Relaxed surfaces of MgGa2Te4 (P-3m1)

Miller indices refer to the conventional cell with roughly a = 4.2 Å, c = 13.8 Å. A slab's termination, or an adsorbate's site, needn't be the most stable one. Unless it was free, the lattice is the bulk crystal's, which may come from another functional.

A (0001) slab (2 Ga, 1 Mg and 4 Te atoms), relaxed in r2SCAN+rVV10:
7
Lattice="4.1589 0 0 -2.0795 3.6017 0 0 0 24.6959" pbc="T T F"
Te 0 2.401 7.088
Ga 2.079 1.201 8.29
Te 2.079 1.201 10.807
Mg 0 0 12.348
Te 0 2.401 13.889
Ga 0 2.401 16.406
Te 2.079 1.201 17.608

A (0001) slab (4 Ga, 2 Mg and 8 Te atoms), relaxed in r2SCAN+rVV10 with the first 8 atoms held:
14
Lattice="4.1589 0 0 -2.0795 3.6017 0 0 0 38.3052" pbc="T T F"
Mg 0 0 12.348
Te 0 2.401 13.851
Ga 0 2.401 16.355
Te 2.079 1.201 17.536
Te 0 2.401 20.769
Ga 2.079 1.201 21.95
Te 2.079 1.201 24.454
Mg 0 0 25.957
Te 0 2.401 7.068
Ga 2.079 1.201 8.273
Te 2.079 1.201 10.791
Te 0 2.401 27.514
Ga 0 2.401 30.032
Te 2.079 1.201 31.237
